Relaxed structures from a DFT study of F at the coincidence interface of W(001) with TiN(001)

They can include metastable forms and reference structures, such as a clean host or a free molecule. Learned potentials proposed many of the starting structures, and made any amorphous part.

A slab (FN36Ti36W70), relaxed in r2SCAN with the first 26 atoms held:
143
Lattice="6.3378 6.3378 0 -6.3378 6.3378 0 0 0 34.14" pbc="T T F"
N 4.22 8.4 12.74
Ti -2.116 4.141 12.835
Ti 2.026 4.206 12.84
N -2.119 6.201 12.781
Ti 0.068 2.067 12.921
N -0.037 4.132 12.942
Ti -4.272 6.193 12.874
Ti 0.036 6.19 12.873
Ti 2.041 8.398 12.907
Ti 0.068 10.536 12.866
Ti 4.22 6.175 13.001
N 2.133 6.314 12.973
N 6.306 6.317 12.971
N -4.193 8.297 13.003
N -0.04 8.288 12.989
Ti -2.117 8.389 13.007
N 2.137 10.468 12.963
N -2.12 10.441 13.229
W -0.519 0.673 15.1
W -3.765 3.986 15.102
W -0.496 3.985 15.098
W 2.596 7.008 15.104
W -3.68 7.329 15.145
W -0.574 7.338 15.132
W 2.849 3.907 15.223
W -0.785 10.265 15.238
N -0.006 2.019 6.5
N -2.118 4.13 6.496
N 2.115 4.129 6.529
N -4.228 6.247 6.506
N -0.008 6.248 6.504
N 4.22 6.244 6.501
N -2.117 8.356 6.508
N 2.109 8.357 6.502
N -0.012 10.467 6.53
Ti 4.22 8.357 6.645
Ti -0.005 4.13 6.667
Ti -2.119 6.244 6.653
Ti 2.112 6.244 6.678
Ti -4.227 8.355 6.68
Ti -0.008 8.356 6.681
Ti -2.118 10.47 6.691
Ti 2.108 10.469 6.669
Ti -0.009 12.583 6.68
N -2.118 6.246 8.645
N 4.22 8.356 8.639
Ti 0.002 2.018 8.666
Ti -2.118 4.133 8.657
N -0.006 4.129 8.655
Ti 2.104 4.136 8.713
Ti -4.238 6.241 8.678
Ti 0.003 6.241 8.675
N 2.113 6.247 8.68
Ti 4.22 6.242 8.66
N -4.227 8.359 8.685
Ti -2.118 8.358 8.668
N -0.009 8.359 8.685
Ti 2.1 8.357 8.669
N -2.117 10.47 8.699
Ti -0.002 10.473 8.715
N 2.108 10.468 8.658
N -0.01 12.584 8.683
Ti -0.018 4.121 10.748
N 0.007 2.023 10.804
N -2.119 4.132 10.767
N 2.114 4.132 10.808
N -4.233 6.245 10.794
N -0.003 6.245 10.791
N 4.22 6.23 10.835
Ti -2.118 6.289 10.801
Ti 2.136 6.277 10.796
Ti -4.197 8.348 10.819
Ti -0.041 8.346 10.816
Ti 4.224 8.324 10.816
N -2.118 8.373 10.847
N 2.097 8.361 10.803
Ti -2.115 10.46 10.845
N -0.012 10.47 10.82
Ti 2.116 10.46 10.756
Ti -0.034 12.614 10.8
W -2.13 2.386 16.595
W 1.019 2.396 16.637
W -5.287 5.554 16.623
W -2.129 5.565 16.599
W 1.025 5.553 16.62
W 1.055 8.736 16.637
W 4.203 5.591 16.713
W -2.131 8.706 16.777
W -3.705 3.978 18.245
W -0.557 3.977 18.247
W -0.542 0.818 18.253
W 2.607 3.981 18.277
W -3.724 7.128 18.271
W -0.536 7.13 18.261
W 2.617 7.157 18.262
W -0.534 10.32 18.284
W -2.131 2.398 19.814
W 1.032 2.391 19.832
W -5.296 5.561 19.831
W -2.13 5.555 19.818
W 1.036 5.563 19.832
W 4.206 5.571 19.849
W 1.046 8.731 19.831
W -2.131 8.727 19.863
W -0.548 0.81 21.408
W -3.714 3.977 21.41
W -0.546 3.977 21.418
W 2.622 3.977 21.418
W -3.716 7.142 21.432
W -0.543 7.145 21.411
W 2.623 7.151 21.428
W -0.547 10.316 21.428
W -2.125 2.395 22.999
W 1.041 2.393 23.001
W -5.304 5.559 22.997
W -2.125 5.56 22.994
W 1.042 5.559 23.002
W 4.204 5.56 23.007
W -2.132 8.731 23.011
W 1.035 8.732 23.001
W -0.551 0.808 24.545
W -0.539 7.144 24.544
W -3.714 3.98 24.563
W -0.524 3.976 24.582
W 2.624 3.971 24.558
W -3.714 7.146 24.609
W 2.624 7.153 24.61
W -0.567 10.313 24.585
W -2.098 2.421 26.18
W 1.05 2.38 26.195
W -5.329 5.559 26.157
W -2.099 5.559 26.157
W 1.047 5.553 26.195
W 4.199 5.554 26.197
W -2.14 8.718 26.198
W 1.011 8.756 26.181
W -0.57 0.803 27.53
W 2.622 3.938 27.546
W -0.517 7.139 27.529
W -3.712 4.006 27.6
W 2.627 7.324 27.581
W -3.716 6.978 27.673
F -3.713 5.493 29.162

A slab (FN36Ti36W71), relaxed in r2SCAN with the first 26 atoms held:
144
Lattice="6.3378 6.3378 0 -6.3378 6.3378 0 0 0 34.14" pbc="T T F"
N 4.22 8.4 12.74
Ti -2.116 4.141 12.835
Ti 2.026 4.206 12.84
N -2.119 6.201 12.781
Ti 0.068 2.067 12.921
N -0.037 4.132 12.942
Ti -4.272 6.193 12.874
Ti 0.036 6.19 12.873
Ti 2.041 8.398 12.907
Ti 0.068 10.536 12.866
Ti 4.22 6.175 13.001
N 2.133 6.314 12.973
N 6.306 6.317 12.971
N -4.193 8.297 13.003
N -0.04 8.288 12.989
Ti -2.117 8.389 13.007
N 2.137 10.468 12.963
N -2.12 10.441 13.229
W -0.519 0.673 15.1
W -3.765 3.986 15.102
W -0.496 3.985 15.098
W 2.596 7.008 15.104
W -3.68 7.329 15.145
W -0.574 7.338 15.132
W 2.849 3.907 15.223
W -0.785 10.265 15.238
N -0.006 2.019 6.5
N -2.118 4.13 6.495
N 2.115 4.129 6.529
N -4.228 6.247 6.506
N -0.008 6.248 6.504
N 4.22 6.244 6.501
N -2.117 8.356 6.508
N 2.109 8.357 6.502
N -0.012 10.467 6.53
Ti 4.22 8.357 6.644
Ti -0.005 4.13 6.667
Ti -2.118 6.245 6.653
Ti 2.112 6.245 6.678
Ti -4.227 8.355 6.68
Ti -0.008 8.356 6.681
Ti -2.118 10.469 6.691
Ti 2.108 10.469 6.669
Ti -0.009 12.583 6.679
N -2.118 6.246 8.645
N 4.22 8.356 8.639
Ti 0.002 2.018 8.665
Ti -2.119 4.134 8.656
N -0.006 4.129 8.655
Ti 2.105 4.137 8.713
Ti -4.238 6.241 8.677
Ti 0.003 6.241 8.675
N 2.113 6.247 8.68
Ti 4.22 6.242 8.66
N -4.227 8.359 8.685
Ti -2.118 8.358 8.667
N -0.009 8.359 8.684
Ti 2.101 8.357 8.668
N -2.117 10.47 8.699
Ti -0.002 10.474 8.713
N 2.108 10.468 8.659
N -0.01 12.584 8.683
Ti -0.018 4.121 10.746
N 0.007 2.023 10.804
N -2.119 4.133 10.767
N 2.114 4.133 10.808
N -4.233 6.245 10.793
N -0.003 6.246 10.791
N 4.22 6.23 10.835
Ti -2.118 6.288 10.802
Ti 2.136 6.277 10.796
Ti -4.197 8.348 10.819
Ti -0.041 8.347 10.816
Ti 4.224 8.325 10.817
N -2.118 8.374 10.847
N 2.097 8.361 10.803
Ti -2.116 10.46 10.843
N -0.012 10.47 10.82
Ti 2.116 10.46 10.756
Ti -0.033 12.614 10.8
W -2.131 2.386 16.596
W 1.018 2.394 16.636
W -5.287 5.552 16.627
W -2.13 5.563 16.601
W 1.024 5.552 16.618
W 1.055 8.734 16.64
W 4.203 5.591 16.711
W -2.131 8.704 16.776
W -3.706 3.975 18.244
W -0.558 3.975 18.247
W -0.543 0.815 18.255
W 2.607 3.979 18.28
W -3.724 7.127 18.268
W -0.537 7.129 18.262
W 2.617 7.153 18.261
W -0.532 10.318 18.285
W -2.132 2.392 19.816
W 1.032 2.389 19.828
W -5.297 5.558 19.836
W -2.131 5.554 19.822
W 1.035 5.559 19.827
W 4.208 5.566 19.845
W 1.044 8.728 19.836
W -2.13 8.725 19.861
W -0.544 0.804 21.411
W -3.714 3.973 21.412
W -0.551 3.973 21.42
W 2.622 3.973 21.422
W -3.716 7.14 21.427
W -0.543 7.142 21.413
W 2.623 7.144 21.424
W -0.546 10.312 21.426
W -2.128 2.391 23.005
W 1.034 2.388 22.989
W -5.292 5.556 23.015
W -2.128 5.554 23.006
W 1.032 5.558 22.989
W 4.209 5.559 23
W -2.128 8.725 23.006
W 1.046 8.726 23.014
W -0.539 0.813 24.547
W -0.54 7.132 24.547
W -3.69 3.971 24.573
W -0.572 3.972 24.601
W 2.618 3.971 24.568
W -3.722 7.129 24.598
W 2.613 7.154 24.596
W -0.533 10.31 24.581
W 1.003 2.401 26.143
W 1.002 5.544 26.144
W 4.217 5.587 26.14
W -2.114 8.697 26.146
W -2.124 2.385 26.21
W -5.261 5.535 26.217
W -2.123 5.558 26.213
W 1.075 8.744 26.219
W -0.436 0.707 27.594
W 2.809 3.966 27.645
W 2.467 6.864 27.641
W -0.445 7.229 27.591
W -3.875 7.419 27.645
W -0.85 10.328 27.641
W -3.637 3.969 27.672
F -3.587 3.971 29.558

A slab (FN36Ti36W71), relaxed in r2SCAN with the first 26 atoms held:
144
Lattice="6.3378 6.3378 0 -6.3378 6.3378 0 0 0 34.14" pbc="T T F"
N 4.22 8.4 12.74
Ti -2.116 4.141 12.835
Ti 2.026 4.206 12.84
N -2.119 6.201 12.781
Ti 0.068 2.067 12.921
N -0.037 4.132 12.942
Ti -4.272 6.193 12.874
Ti 0.036 6.19 12.873
Ti 2.041 8.398 12.907
Ti 0.068 10.536 12.866
Ti 4.22 6.175 13.001
N 2.133 6.314 12.973
N 6.306 6.317 12.971
N -4.193 8.297 13.003
N -0.04 8.288 12.989
Ti -2.117 8.389 13.007
N 2.137 10.468 12.963
N -2.12 10.441 13.229
W -0.519 0.673 15.1
W -3.765 3.986 15.102
W -0.496 3.985 15.098
W 2.596 7.008 15.104
W -3.68 7.329 15.145
W -0.574 7.338 15.132
W 2.849 3.907 15.223
W -0.785 10.265 15.238
F 0.03 4.138 4.53
Ti -0.002 4.129 6.345
N -0.005 2.009 6.537
N -2.125 4.132 6.53
N -4.226 6.248 6.516
N 4.222 6.245 6.51
N -0.007 6.261 6.544
N -2.116 8.357 6.516
N 2.111 8.358 6.511
N -0.01 10.467 6.537
N 2.129 4.129 6.566
Ti 4.225 8.359 6.645
Ti -2.111 6.244 6.654
Ti 2.111 6.243 6.678
Ti -4.228 8.36 6.68
Ti -0.007 8.364 6.686
Ti -2.112 10.471 6.696
Ti 2.106 10.469 6.675
Ti -0.008 12.578 6.685
N -0.003 4.131 8.629
N -2.119 6.248 8.643
N 4.22 8.355 8.638
Ti 0.001 2.05 8.667
Ti -2.081 4.133 8.656
Ti 2.072 4.136 8.712
Ti -4.241 6.238 8.677
Ti 0.003 6.208 8.677
N 2.115 6.249 8.678
Ti 4.226 6.24 8.663
N -4.225 8.358 8.683
Ti -2.112 8.363 8.67
N -0.007 8.353 8.684
Ti 2.099 8.362 8.669
N -2.122 10.471 8.698
Ti 0.002 10.476 8.717
N 2.118 10.469 8.659
N -0.008 12.592 8.684
N 0.007 2.025 10.806
N -2.114 4.133 10.768
Ti -0.014 4.12 10.783
N 2.114 4.134 10.807
N -4.232 6.245 10.795
N -0.003 6.245 10.79
N 4.219 6.231 10.836
Ti -2.116 6.288 10.799
Ti 2.134 6.276 10.788
Ti -4.198 8.348 10.812
Ti -0.039 8.349 10.815
Ti 4.226 8.327 10.815
N -2.118 8.373 10.848
N 2.099 8.361 10.804
Ti -2.118 10.46 10.842
N -0.013 10.47 10.822
Ti 2.116 10.461 10.752
Ti -0.032 12.613 10.798
W -2.131 2.386 16.595
W 1.02 2.396 16.636
W -5.287 5.554 16.623
W -2.129 5.566 16.601
W 1.025 5.554 16.62
W 1.056 8.736 16.637
W 4.203 5.592 16.712
W -2.131 8.707 16.778
W -3.706 3.978 18.247
W -0.558 3.977 18.247
W -0.543 0.817 18.257
W 2.607 3.982 18.277
W -3.724 7.129 18.267
W -0.537 7.13 18.261
W 2.617 7.157 18.261
W -0.534 10.32 18.284
W -2.132 2.396 19.812
W 1.03 2.391 19.831
W -5.298 5.561 19.831
W -2.132 5.555 19.82
W 1.036 5.563 19.833
W 4.207 5.569 19.848
W 1.043 8.731 19.832
W -2.131 8.729 19.865
W -0.549 0.809 21.415
W -3.716 3.975 21.414
W -0.548 3.978 21.421
W 2.621 3.977 21.417
W -3.716 7.146 21.419
W -0.547 7.144 21.412
W 2.621 7.148 21.426
W -0.546 10.316 21.423
W -2.13 2.394 22.988
W 1.032 2.397 22.999
W -5.299 5.563 23
W -2.128 5.557 22.997
W 1.032 5.557 23.007
W 4.202 5.562 23.007
W -2.134 8.729 23.013
W 1.038 8.726 23.002
W -0.552 0.82 24.573
W -3.705 3.972 24.572
W -0.541 3.984 24.613
W 2.6 3.966 24.555
W -0.559 7.124 24.555
W 2.619 7.144 24.597
W -3.698 7.163 24.574
W -0.548 10.314 24.571
W -2.112 2.414 26.148
W -5.271 5.593 26.146
W 1.054 2.396 26.198
W 4.172 5.522 26.169
W -2.129 5.578 26.198
W 1.028 5.554 26.218
W -2.132 8.731 26.214
W 0.997 8.697 26.167
W 2.61 3.95 27.571
W 5.629 6.957 27.629
W -0.573 7.138 27.571
W -3.694 7.163 27.584
W 2.812 7.34 27.644
W 2.432 10.155 27.629
W -0.339 10.521 27.64

A slab (FN36Ti36W70), relaxed in r2SCAN with the first 26 atoms held:
143
Lattice="6.3378 6.3378 0 -6.3378 6.3378 0 0 0 34.14" pbc="T T F"
N 4.22 8.4 12.74
Ti -2.116 4.141 12.835
Ti 2.026 4.206 12.84
N -2.119 6.201 12.781
Ti 0.068 2.067 12.921
N -0.037 4.132 12.942
Ti -4.272 6.193 12.874
Ti 0.036 6.19 12.873
Ti 2.041 8.398 12.907
Ti 0.068 10.536 12.866
Ti 4.22 6.175 13.001
N 2.133 6.314 12.973
N 6.306 6.317 12.971
N -4.193 8.297 13.003
N -0.04 8.288 12.989
Ti -2.117 8.389 13.007
N 2.137 10.468 12.963
N -2.12 10.441 13.229
W -0.519 0.673 15.1
W -3.765 3.986 15.102
W -0.496 3.985 15.098
W 2.596 7.008 15.104
W -3.68 7.329 15.145
W -0.574 7.338 15.132
W 2.849 3.907 15.223
W -0.785 10.265 15.238
N -0.006 2.019 6.5
N -2.118 4.13 6.495
N 2.115 4.129 6.528
N -4.228 6.247 6.506
N -0.008 6.248 6.504
N 4.22 6.244 6.501
N -2.118 8.356 6.508
N 2.109 8.357 6.502
N -0.013 10.467 6.53
Ti 4.22 8.357 6.644
Ti -0.006 4.13 6.667
Ti -2.118 6.245 6.652
Ti 2.112 6.244 6.678
Ti -4.227 8.356 6.68
Ti -0.009 8.356 6.681
Ti -2.117 10.469 6.69
Ti 2.108 10.469 6.669
Ti -0.009 12.582 6.679
N -2.118 6.246 8.645
N 4.22 8.356 8.639
Ti 0.002 2.018 8.665
Ti -2.118 4.134 8.656
N -0.006 4.13 8.655
Ti 2.105 4.136 8.712
Ti -4.238 6.242 8.677
Ti 0.003 6.241 8.674
N 2.113 6.247 8.68
Ti 4.22 6.242 8.66
N -4.227 8.359 8.685
Ti -2.118 8.358 8.667
N -0.009 8.359 8.685
Ti 2.1 8.357 8.668
N -2.117 10.47 8.699
Ti -0.002 10.474 8.714
N 2.108 10.468 8.659
N -0.01 12.584 8.683
Ti -0.018 4.121 10.747
N 0.007 2.024 10.804
N -2.119 4.133 10.767
N 2.114 4.133 10.808
N -4.233 6.245 10.794
N -0.003 6.246 10.79
N 4.22 6.23 10.835
Ti -2.118 6.288 10.802
Ti 2.136 6.277 10.796
Ti -4.197 8.348 10.819
Ti -0.041 8.347 10.816
Ti 4.224 8.325 10.817
N -2.118 8.374 10.848
N 2.097 8.361 10.803
Ti -2.116 10.46 10.845
N -0.012 10.47 10.82
Ti 2.116 10.46 10.755
Ti -0.034 12.614 10.8
W -2.132 2.384 16.595
W 1.017 2.393 16.636
W -5.289 5.552 16.623
W -2.132 5.563 16.599
W 1.022 5.551 16.62
W 1.053 8.734 16.638
W 4.201 5.589 16.712
W -2.133 8.704 16.777
W -3.709 3.973 18.244
W -0.561 3.974 18.247
W -0.546 0.815 18.254
W 2.603 3.978 18.277
W -3.728 7.126 18.27
W -0.54 7.126 18.261
W 2.613 7.152 18.261
W -0.537 10.316 18.284
W -2.137 2.391 19.815
W 1.026 2.386 19.832
W -5.301 5.557 19.832
W -2.136 5.551 19.82
W 1.031 5.557 19.831
W 4.201 5.565 19.848
W 1.04 8.724 19.832
W -2.137 8.722 19.863
W -0.553 0.804 21.41
W -3.721 3.97 21.409
W -0.554 3.971 21.419
W 2.615 3.972 21.418
W -3.723 7.138 21.434
W -0.55 7.139 21.413
W 2.616 7.142 21.427
W -0.553 10.309 21.429
W -2.135 2.389 22.997
W 1.03 2.386 23
W -5.308 5.553 23
W -2.137 5.554 22.997
W 1.028 5.552 23
W 4.202 5.552 23.006
W -2.137 8.724 23.01
W 1.028 8.726 23
W -0.551 0.801 24.554
W -3.722 3.973 24.553
W -0.554 3.97 24.583
W 2.615 3.966 24.555
W -3.723 7.138 24.61
W -0.558 7.137 24.555
W 2.614 7.14 24.604
W -0.555 10.307 24.586
W -2.127 2.396 26.181
W 1.032 2.382 26.187
W 1.02 5.542 26.183
W 4.207 5.545 26.186
W -5.306 5.556 26.187
W -2.141 5.555 26.187
W -2.142 8.72 26.191
W 1.02 8.733 26.182
W -0.571 0.801 27.53
W -3.719 3.947 27.529
W 2.612 3.987 27.531
W -0.534 7.135 27.53
W 2.61 7.149 27.579
W -3.73 7.132 27.766
F -3.733 7.124 29.642

A slab (FN36Ti36W70), relaxed in r2SCAN with the first 26 atoms held:
143
Lattice="6.3378 6.3378 0 -6.3378 6.3378 0 0 0 34.14" pbc="T T F"
N 4.22 8.4 12.74
Ti -2.116 4.141 12.835
Ti 2.026 4.206 12.84
N -2.119 6.201 12.781
Ti 0.068 2.067 12.921
N -0.037 4.132 12.942
Ti -4.272 6.193 12.874
Ti 0.036 6.19 12.873
Ti 2.041 8.398 12.907
Ti 0.068 10.536 12.866
Ti 4.22 6.175 13.001
N 2.133 6.314 12.973
N 6.306 6.317 12.971
N -4.193 8.297 13.003
N -0.04 8.288 12.989
Ti -2.117 8.389 13.007
N 2.137 10.468 12.963
N -2.12 10.441 13.229
W -0.519 0.673 15.1
W -3.765 3.986 15.102
W -0.496 3.985 15.098
W 2.596 7.008 15.104
W -3.68 7.329 15.145
W -0.574 7.338 15.132
W 2.849 3.907 15.223
W -0.785 10.265 15.238
N -0.006 2.019 6.5
N -2.118 4.13 6.496
N 2.115 4.129 6.529
N -4.228 6.247 6.506
N -0.008 6.248 6.505
N 4.22 6.244 6.501
N -2.118 8.356 6.508
N 2.109 8.357 6.502
N -0.013 10.467 6.53
Ti 4.22 8.356 6.645
Ti -0.006 4.13 6.667
Ti -2.119 6.246 6.653
Ti 2.112 6.244 6.678
Ti -4.228 8.356 6.68
Ti -0.008 8.356 6.681
Ti -2.117 10.468 6.691
Ti 2.108 10.469 6.669
Ti -0.009 12.582 6.679
N -2.118 6.246 8.645
N 4.22 8.356 8.639
Ti 0.002 2.018 8.666
Ti -2.119 4.134 8.656
N -0.006 4.13 8.655
Ti 2.105 4.136 8.713
Ti -4.238 6.241 8.677
Ti 0.003 6.241 8.675
N 2.113 6.247 8.68
Ti 4.22 6.242 8.66
N -4.227 8.359 8.685
Ti -2.118 8.358 8.668
N -0.009 8.359 8.685
Ti 2.101 8.357 8.668
N -2.117 10.47 8.699
Ti -0.002 10.473 8.713
N 2.108 10.468 8.659
N -0.01 12.584 8.683
Ti -0.018 4.121 10.747
N 0.006 2.024 10.805
N -2.119 4.133 10.767
N 2.114 4.132 10.808
N -4.233 6.245 10.794
N -0.003 6.245 10.791
N 4.22 6.23 10.835
Ti -2.118 6.289 10.802
Ti 2.136 6.276 10.796
Ti -4.198 8.348 10.82
Ti -0.041 8.347 10.816
Ti 4.224 8.325 10.817
N -2.118 8.373 10.848
N 2.097 8.361 10.803
Ti -2.116 10.46 10.843
N -0.012 10.47 10.819
Ti 2.116 10.46 10.755
Ti -0.033 12.614 10.8
W -2.131 2.387 16.592
W 1.019 2.395 16.637
W -5.287 5.554 16.623
W -2.129 5.564 16.597
W 1.024 5.553 16.62
W 1.055 8.737 16.637
W 4.203 5.592 16.713
W -2.13 8.705 16.778
W -3.705 3.978 18.248
W -0.556 3.977 18.247
W -0.542 0.818 18.258
W 2.607 3.981 18.277
W -3.725 7.13 18.265
W -0.536 7.13 18.265
W 2.616 7.155 18.257
W -0.532 10.32 18.28
W -2.13 2.396 19.812
W 1.032 2.392 19.834
W -5.299 5.563 19.833
W -2.131 5.556 19.816
W 1.035 5.562 19.831
W 4.207 5.568 19.848
W 1.043 8.729 19.832
W -2.131 8.729 19.863
W -0.546 0.81 21.415
W -3.715 3.977 21.419
W -0.548 3.977 21.419
W 2.622 3.978 21.413
W -3.717 7.146 21.418
W -0.545 7.145 21.418
W 2.622 7.147 21.416
W -0.546 10.316 21.416
W -2.131 2.4 22.986
W 1.029 2.398 23.005
W -5.291 5.558 23.004
W -2.132 5.555 22.986
W 1.029 5.558 23.003
W 4.206 5.564 23.002
W -2.13 8.729 23.007
W 1.047 8.734 23.002
W 2.618 3.978 24.546
W -0.55 0.814 24.569
W -3.7 3.977 24.617
W -0.568 3.978 24.607
W -3.713 7.141 24.563
W -0.551 7.143 24.57
W 2.625 7.151 24.564
W -0.535 10.315 24.553
W -2.128 2.336 26.152
W 1.039 2.398 26.204
W 4.215 5.546 26.184
W -5.312 5.561 26.201
W -2.134 5.621 26.152
W 1.036 5.554 26.197
W -2.129 8.748 26.186
W 1.029 8.736 26.195
W 2.645 3.99 27.545
W -0.545 7.149 27.548
W -0.554 0.824 27.551
W 2.606 7.098 27.555
W -3.726 7.177 27.556
W -0.534 10.31 27.663
F -0.442 10.332 29.556

A slab (N36Ti36W70), relaxed in r2SCAN with the first 26 atoms held:
142
Lattice="6.3378 6.3378 0 -6.3378 6.3378 0 0 0 34.14" pbc="T T F"
N 4.22 8.399 12.741
Ti -2.116 4.141 12.835
Ti 2.026 4.206 12.84
N -2.118 6.2 12.781
Ti 0.069 2.067 12.921
N -0.036 4.132 12.942
Ti -4.272 6.193 12.874
Ti 0.036 6.19 12.873
Ti 2.041 8.398 12.907
Ti 0.068 10.536 12.866
Ti 4.22 6.175 13.001
N 2.133 6.314 12.973
N 6.305 6.316 12.971
N -4.193 8.297 13.003
N -0.039 8.288 12.989
Ti -2.116 8.388 13.007
N 2.137 10.467 12.963
N -2.119 10.441 13.229
W -0.519 0.673 15.1
W -3.765 3.986 15.102
W -0.496 3.985 15.098
W 2.596 7.008 15.104
W -3.679 7.329 15.145
W -0.574 7.338 15.132
W 2.849 3.907 15.223
W -0.784 10.265 15.238
N -0.006 2.019 6.5
N -2.118 4.13 6.495
N 2.116 4.129 6.529
N -4.227 6.248 6.506
N -0.008 6.248 6.504
N 4.221 6.244 6.501
N -2.117 8.357 6.508
N 2.109 8.357 6.502
N -0.012 10.467 6.53
Ti 4.221 8.357 6.644
Ti -0.004 4.129 6.667
Ti -2.118 6.244 6.652
Ti 2.112 6.245 6.678
Ti -4.226 8.355 6.68
Ti -0.009 8.356 6.681
Ti -2.117 10.47 6.691
Ti 2.108 10.469 6.669
Ti -0.009 12.583 6.679
N -2.118 6.246 8.645
N 4.221 8.356 8.639
Ti 0.002 2.017 8.665
Ti -2.118 4.134 8.656
N -0.005 4.129 8.655
Ti 2.105 4.136 8.713
Ti -4.237 6.241 8.677
Ti 0.003 6.241 8.675
N 2.113 6.247 8.68
Ti 4.221 6.242 8.66
N -4.226 8.359 8.685
Ti -2.118 8.358 8.667
N -0.008 8.359 8.684
Ti 2.101 8.357 8.668
N -2.117 10.47 8.699
Ti -0.002 10.474 8.713
N 2.108 10.468 8.659
N -0.009 12.584 8.683
Ti -0.018 4.121 10.746
N 0.007 2.024 10.804
N -2.119 4.132 10.767
N 2.114 4.133 10.808
N -4.233 6.245 10.794
N -0.003 6.246 10.791
N 4.22 6.23 10.835
Ti -2.118 6.288 10.802
Ti 2.136 6.277 10.796
Ti -4.197 8.348 10.82
Ti -0.041 8.347 10.816
Ti 4.224 8.325 10.817
N -2.118 8.373 10.848
N 2.097 8.361 10.803
Ti -2.115 10.46 10.843
N -0.012 10.47 10.82
Ti 2.116 10.46 10.755
Ti -0.033 12.614 10.8
W -2.132 2.387 16.595
W 1.018 2.395 16.637
W -5.288 5.553 16.624
W -2.13 5.563 16.599
W 1.023 5.552 16.621
W 1.055 8.736 16.639
W 4.202 5.591 16.713
W -2.131 8.705 16.778
W -3.707 3.976 18.249
W -0.558 3.975 18.247
W -0.544 0.816 18.259
W 2.605 3.98 18.279
W -3.726 7.129 18.267
W -0.537 7.129 18.264
W 2.615 7.154 18.257
W -0.533 10.318 18.282
W -2.132 2.394 19.812
W 1.031 2.39 19.832
W -5.3 5.56 19.832
W -2.133 5.555 19.817
W 1.034 5.56 19.833
W 4.205 5.566 19.847
W 1.042 8.728 19.835
W -2.132 8.728 19.862
W -0.548 0.808 21.42
W -3.714 3.974 21.421
W -0.551 3.975 21.421
W 2.619 3.973 21.416
W -3.719 7.142 21.423
W -0.546 7.143 21.419
W 2.62 7.145 21.416
W -0.547 10.315 21.417
W -2.133 2.398 22.988
W 1.025 2.395 22.998
W -5.291 5.555 22.998
W -2.133 5.551 22.989
W 1.024 5.555 23.004
W 4.203 5.562 22.997
W -2.131 8.726 23.002
W 1.049 8.733 23.005
W -0.552 0.81 24.581
W -3.689 3.969 24.626
W -0.577 3.98 24.625
W 2.606 3.974 24.556
W -3.713 7.139 24.581
W -0.538 7.132 24.568
W 2.61 7.155 24.568
W -0.534 10.313 24.556
W -2.145 2.318 26.149
W -2.121 5.632 26.15
W 4.181 5.559 26.149
W 1.018 2.414 26.161
W -5.284 5.535 26.161
W 1.034 5.57 26.21
W -2.108 8.728 26.152
W 1.039 8.716 26.21
W -0.413 0.62 27.602
W 2.781 3.85 27.599
W 2.603 7.077 27.567
W -0.529 7.21 27.568
W -3.854 7.33 27.602
W -0.709 10.439 27.599
